Relaxed structures from a DFT study of H2O adsorbed on InP(100)-(2×2), ending in P dimers with one H each

They can include metastable forms and reference structures, such as a clean host or a free molecule. Learned potentials proposed many of the starting structures, and made any amorphous part.

A slab (H10In32OP40), relaxed in r2SCAN+rVV10 with the first 36 atoms held:
83
Lattice="11.7716 0 0 0 11.7716 0 0 0 31" pbc="T T F"
H 9.888 3.954 5
H 4.827 4.875 5
H 4.002 9.84 5
H 10.713 10.761 5
P 0.841 0.858 5.992
P 7.988 2.084 5.992
P 6.727 6.744 5.992
P 2.102 7.97 5.992
P 9.548 3.659 6.342
P 5.167 5.169 6.342
P 3.662 9.545 6.342
P 11.052 11.055 6.342
In 8.865 0.208 7.516
In 11.735 2.735 7.516
In 6.096 2.969 7.502
In 8.619 5.86 7.502
In 2.979 6.093 7.516
In 5.849 8.621 7.516
In 0.21 8.854 7.502
In 2.733 11.746 7.502
P 4.414 1.472 8.81
P 10.3 7.357 8.81
P 1.472 4.414 8.851
P 7.357 10.3 8.851
P 7.357 4.414 9.139
P 1.472 10.3 9.139
P 10.3 1.472 9.177
P 4.414 7.357 9.177
In 0 0 10.48
In 5.886 0 10.48
In 2.943 2.943 10.48
In 8.829 2.943 10.48
In 0 5.886 10.48
In 5.886 5.886 10.48
In 2.943 8.829 10.48
In 8.829 8.829 10.48
P 4.465 4.345 11.943
P 10.249 4.484 11.943
P 10.356 10.23 11.95
P 4.359 10.371 11.95
P 1.542 1.416 11.959
P 7.288 1.521 11.954
P 7.426 7.308 11.954
P 1.401 7.413 11.96
In 0.005 2.959 13.249
In 2.939 5.87 13.249
In 5.889 8.845 13.251
In 8.825 11.754 13.251
In 2.966 0.004 13.597
In 5.858 2.933 13.579
In 8.857 5.896 13.579
In 11.748 8.825 13.597
P 10.284 1.487 14.624
P 4.432 7.339 14.626
P 1.471 4.414 14.658
P 7.357 10.3 14.662
P 7.357 4.415 15.093
P 1.472 10.3 15.148
P 4.413 1.472 15.184
P 10.3 7.357 15.185
In 11.694 0.264 16.337
In 3.021 8.564 16.336
In 8.877 2.735 16.351
In 2.688 3.011 16.378
In 0.254 5.818 16.377
In 5.838 6.093 16.357
In 8.58 8.9 16.378
In 6.131 11.699 16.376
P 11.044 3.66 17.531
P 3.669 5.169 17.532
P 5.173 9.524 17.538
P 9.541 11.076 17.538
P 7.981 0.871 17.88
P 0.83 2.095 17.89
P 2.112 6.734 17.89
P 6.732 7.957 17.885
O 7.33 4.372 18.592
H 10.699 3.978 18.866
H 4.013 4.85 18.868
H 4.829 9.835 18.875
H 9.884 10.767 18.876
H 7.338 3.58 19.142
H 7.355 5.114 19.206

A slab (H10In32OP40), relaxed in r2SCAN+rVV10 with the first 36 atoms held:
83
Lattice="11.7716 0 0 0 11.7716 0 0 0 31" pbc="T T F"
H 9.888 3.954 5
H 4.827 4.875 5
H 4.002 9.84 5
H 10.713 10.761 5
P 0.841 0.858 5.992
P 7.988 2.084 5.992
P 6.727 6.744 5.992
P 2.102 7.97 5.992
P 9.548 3.659 6.342
P 5.167 5.169 6.342
P 3.662 9.545 6.342
P 11.052 11.055 6.342
In 8.865 0.208 7.516
In 11.735 2.735 7.516
In 6.096 2.969 7.502
In 8.619 5.86 7.502
In 2.979 6.093 7.516
In 5.849 8.621 7.516
In 0.21 8.854 7.502
In 2.733 11.746 7.502
P 4.414 1.472 8.81
P 10.3 7.357 8.81
P 1.472 4.414 8.851
P 7.357 10.3 8.851
P 7.357 4.414 9.139
P 1.472 10.3 9.139
P 10.3 1.472 9.177
P 4.414 7.357 9.177
In 0 0 10.48
In 5.886 0 10.48
In 2.943 2.943 10.48
In 8.829 2.943 10.48
In 0 5.886 10.48
In 5.886 5.886 10.48
In 2.943 8.829 10.48
In 8.829 8.829 10.48
P 4.466 4.344 11.943
P 10.25 4.484 11.943
P 10.356 10.23 11.95
P 4.359 10.371 11.95
P 1.542 1.415 11.959
P 7.288 1.521 11.954
P 7.427 7.308 11.954
P 1.401 7.413 11.96
In 0.005 2.959 13.249
In 2.938 5.869 13.248
In 5.889 8.846 13.25
In 8.826 11.756 13.251
In 2.966 0.004 13.597
In 5.858 2.933 13.579
In 8.857 5.896 13.579
In 11.748 8.825 13.597
P 10.283 1.489 14.626
P 4.43 7.341 14.623
P 1.472 4.414 14.658
P 7.358 10.3 14.662
P 7.358 4.415 15.094
P 1.472 10.3 15.148
P 4.414 1.473 15.184
P 10.301 7.357 15.185
In 11.695 0.265 16.336
In 3.02 8.564 16.337
In 8.877 2.737 16.356
In 2.688 3.011 16.378
In 0.255 5.817 16.377
In 5.836 6.095 16.351
In 8.58 8.899 16.378
In 6.131 11.699 16.376
P 11.046 3.659 17.534
P 3.67 5.169 17.531
P 5.173 9.523 17.537
P 9.543 11.075 17.539
P 7.982 0.868 17.88
P 0.831 2.093 17.892
P 2.112 6.733 17.891
P 6.733 7.956 17.884
O 7.339 4.311 18.592
H 10.703 3.978 18.87
H 4.017 4.852 18.866
H 4.83 9.835 18.874
H 9.886 10.766 18.877
H 7.37 3.516 19.139
H 7.388 5.051 19.208

A slab (H10In32OP40), relaxed in r2SCAN+rVV10 with the first 36 atoms held:
83
Lattice="11.7716 0 0 0 11.7716 0 0 0 31" pbc="T T F"
H 9.888 3.954 5
H 4.827 4.875 5
H 4.002 9.84 5
H 10.713 10.761 5
P 0.841 0.858 5.992
P 7.988 2.084 5.992
P 6.727 6.744 5.992
P 2.102 7.97 5.992
P 9.548 3.659 6.342
P 5.167 5.169 6.342
P 3.662 9.545 6.342
P 11.052 11.055 6.342
In 8.865 0.208 7.516
In 11.735 2.735 7.516
In 6.096 2.969 7.502
In 8.619 5.86 7.502
In 2.979 6.093 7.516
In 5.849 8.621 7.516
In 0.21 8.854 7.502
In 2.733 11.746 7.502
P 4.414 1.472 8.81
P 10.3 7.357 8.81
P 1.472 4.414 8.851
P 7.357 10.3 8.851
P 7.357 4.414 9.139
P 1.472 10.3 9.139
P 10.3 1.472 9.177
P 4.414 7.357 9.177
In 0 0 10.48
In 5.886 0 10.48
In 2.943 2.943 10.48
In 8.829 2.943 10.48
In 0 5.886 10.48
In 5.886 5.886 10.48
In 2.943 8.829 10.48
In 8.829 8.829 10.48
P 4.465 4.344 11.943
P 10.25 4.484 11.943
P 10.356 10.23 11.95
P 4.359 10.371 11.95
P 1.542 1.416 11.959
P 7.288 1.521 11.954
P 7.427 7.308 11.954
P 1.401 7.413 11.959
In 0.004 2.959 13.249
In 2.939 5.869 13.249
In 5.889 8.845 13.251
In 8.826 11.755 13.251
In 2.966 0.004 13.597
In 5.858 2.933 13.579
In 8.857 5.896 13.579
In 11.748 8.825 13.597
P 10.283 1.489 14.625
P 4.431 7.341 14.625
P 1.472 4.414 14.658
P 7.358 10.299 14.662
P 7.357 4.415 15.094
P 1.471 10.3 15.148
P 4.414 1.471 15.184
P 10.301 7.357 15.184
In 11.694 0.265 16.336
In 3.02 8.564 16.337
In 8.877 2.736 16.355
In 2.689 3.01 16.378
In 0.255 5.817 16.377
In 5.837 6.094 16.353
In 8.581 8.899 16.378
In 6.132 11.698 16.377
P 11.045 3.66 17.532
P 3.67 5.169 17.531
P 5.173 9.523 17.538
P 9.542 11.075 17.538
P 7.982 0.869 17.881
P 0.83 2.094 17.89
P 2.112 6.734 17.89
P 6.733 7.956 17.884
O 7.341 4.357 18.594
H 10.701 3.979 18.867
H 4.015 4.852 18.867
H 4.83 9.834 18.876
H 9.885 10.765 18.876
H 7.352 3.573 19.156
H 7.368 5.109 19.197

A slab (H10In32OP40), relaxed in r2SCAN+rVV10 with the first 36 atoms held:
83
Lattice="11.7716 0 0 0 11.7716 0 0 0 31" pbc="T T F"
H 9.888 3.954 5
H 4.827 4.875 5
H 4.002 9.84 5
H 10.713 10.761 5
P 0.841 0.858 5.992
P 7.988 2.084 5.992
P 6.727 6.744 5.992
P 2.102 7.97 5.992
P 9.548 3.659 6.342
P 5.167 5.169 6.342
P 3.662 9.545 6.342
P 11.052 11.055 6.342
In 8.865 0.208 7.516
In 11.735 2.735 7.516
In 6.096 2.969 7.502
In 8.619 5.86 7.502
In 2.979 6.093 7.516
In 5.849 8.621 7.516
In 0.21 8.854 7.502
In 2.733 11.746 7.502
P 4.414 1.472 8.81
P 10.3 7.357 8.81
P 1.472 4.414 8.851
P 7.357 10.3 8.851
P 7.357 4.414 9.139
P 1.472 10.3 9.139
P 10.3 1.472 9.177
P 4.414 7.357 9.177
In 0 0 10.48
In 5.886 0 10.48
In 2.943 2.943 10.48
In 8.829 2.943 10.48
In 0 5.886 10.48
In 5.886 5.886 10.48
In 2.943 8.829 10.48
In 8.829 8.829 10.48
P 4.465 4.345 11.943
P 10.25 4.484 11.943
P 10.356 10.229 11.95
P 4.359 10.37 11.95
P 1.542 1.416 11.959
P 7.288 1.521 11.954
P 7.427 7.308 11.954
P 1.401 7.413 11.959
In 0.005 2.959 13.249
In 2.939 5.87 13.249
In 5.889 8.845 13.251
In 8.826 11.755 13.251
In 2.967 0.004 13.597
In 5.858 2.933 13.579
In 8.857 5.896 13.579
In 11.749 8.824 13.597
P 10.285 1.487 14.624
P 4.433 7.339 14.626
P 1.472 4.415 14.658
P 7.358 10.3 14.662
P 7.358 4.413 15.093
P 1.472 10.3 15.148
P 4.414 1.472 15.184
P 10.301 7.357 15.184
In 11.695 0.264 16.336
In 3.022 8.563 16.336
In 8.879 2.734 16.352
In 2.689 3.01 16.377
In 0.255 5.818 16.378
In 5.839 6.091 16.356
In 8.583 8.9 16.377
In 6.134 11.7 16.377
P 11.046 3.659 17.531
P 3.67 5.168 17.532
P 5.174 9.524 17.538
P 9.542 11.076 17.537
P 7.982 0.872 17.882
P 0.831 2.094 17.89
P 2.113 6.734 17.891
P 6.734 7.958 17.882
O 7.361 4.453 18.592
H 10.701 3.977 18.866
H 4.014 4.85 18.868
H 4.831 9.834 18.875
H 9.886 10.766 18.875
H 7.335 3.691 19.181
H 7.354 5.227 19.167
